Relaxed structures from a DFT study of an adatom of W on free-standing monolayer 2H-WTe2

They can include metastable forms and reference structures, such as a clean host or a free molecule. Learned potentials proposed many of the starting structures, and made any amorphous part.

A slab (Te72W37, charge -2, net moment 4 μB), relaxed in rev-vdW-DF2:
109
Lattice="21.2486 0 0 -10.6243 18.4018 0 0 0 20" pbc="T T F"
Te 10.621 2.038 7.442
Te 17.69 2.049 7.378
Te 8.846 5.107 7.443
Te 12.388 5.108 7.428
Te -3.54 8.179 7.421
Te 0 8.172 7.442
Te 7.076 8.179 7.442
Te 10.617 8.174 7.428
Te 14.164 8.178 7.432
Te -5.311 11.247 7.421
Te -1.77 11.246 7.442
Te 1.773 11.246 7.448
Te 5.308 11.253 7.441
Te -3.547 14.316 7.443
Te 0.002 14.315 7.448
Te 3.542 14.313 7.436
Te 10.619 14.296 7.378
Te 1.775 17.372 7.441
Te 3.522 2.034 7.473
Te 7.065 2.043 7.471
Te 14.174 2.044 7.457
Te -1.762 5.086 7.481
Te 1.768 5.095 7.468
Te 5.302 5.097 7.471
Te 15.936 5.092 7.453
Te 3.537 8.176 7.452
Te 8.857 11.253 7.456
Te 12.377 11.255 7.452
Te -7.101 14.332 7.481
Te 7.108 14.34 7.503
Te -5.329 17.386 7.468
Te -1.775 17.377 7.452
Te 5.35 17.388 7.503
Te -0.005 1.995 7.607
Te -8.899 17.4 7.607
Te 8.893 17.402 7.587
W 10.624 6.134 9.249
W 14.149 6.13 9.244
W -3.555 6.158 9.247
W -5.305 9.205 9.239
W -1.776 9.195 9.25
W 12.383 9.188 9.244
W -7.069 12.244 9.247
W -3.549 12.266 9.25
W 3.599 0.036 9.323
W 14.143 0.002 9.262
W 17.709 0.144 9.294
W 15.981 3.033 9.269
W 19.339 3.026 9.281
W 1.83 3.099 9.323
W 5.284 3.051 9.289
W 8.86 3.068 9.261
W 12.385 3.077 9.253
W 0.021 6.15 9.279
W 3.533 6.142 9.273
W 7.087 6.139 9.261
W 1.76 9.203 9.26
W 5.31 9.21 9.257
W 8.857 9.187 9.253
W 7.073 12.247 9.262
W 0 12.268 9.256
W 3.538 12.279 9.262
W 10.616 12.322 9.269
W 12.291 15.233 9.281
W -5.288 15.345 9.279
W -1.774 15.324 9.26
W 1.778 15.327 9.263
W 5.273 15.312 9.286
W 8.978 15.263 9.294
W -3.539 18.391 9.273
W 0.007 18.395 9.257
W 10.607 18.392 9.473
Te 7.089 2.045 11.078
Te 10.628 2.041 11.071
Te 14.162 2.051 11.066
Te -1.798 5.127 11.056
Te 5.316 5.117 11.079
Te 8.858 5.114 11.069
Te 12.391 5.115 11.068
Te 15.929 5.111 11.053
Te 1.78 5.157 11.118
Te -3.55 8.185 11.067
Te -0.01 8.195 11.083
Te 3.541 8.193 11.074
Te 7.082 8.184 11.071
Te 10.625 8.174 11.068
Te 14.167 8.179 11.051
Te -5.31 11.235 11.067
Te -1.775 11.243 11.06
Te 1.767 11.247 11.071
Te 5.306 11.247 11.08
Te 8.857 11.239 11.066
Te 12.39 11.239 11.053
Te -7.083 14.281 11.056
Te -3.532 14.296 11.082
Te 0 14.309 11.071
Te 3.523 14.302 11.104
Te 7.093 14.301 11.06
Te -5.269 17.365 11.118
Te -1.758 17.372 11.074
Te 1.769 17.374 11.08
Te 5.308 17.395 11.06
Te 3.546 2.048 11.164
Te 17.682 2.065 11.209
Te -0.03 2.22 11.199
Te 10.629 14.28 11.208
Te -8.717 17.266 11.198
Te 8.735 17.311 11.274
W 0.042 0.024 12.622
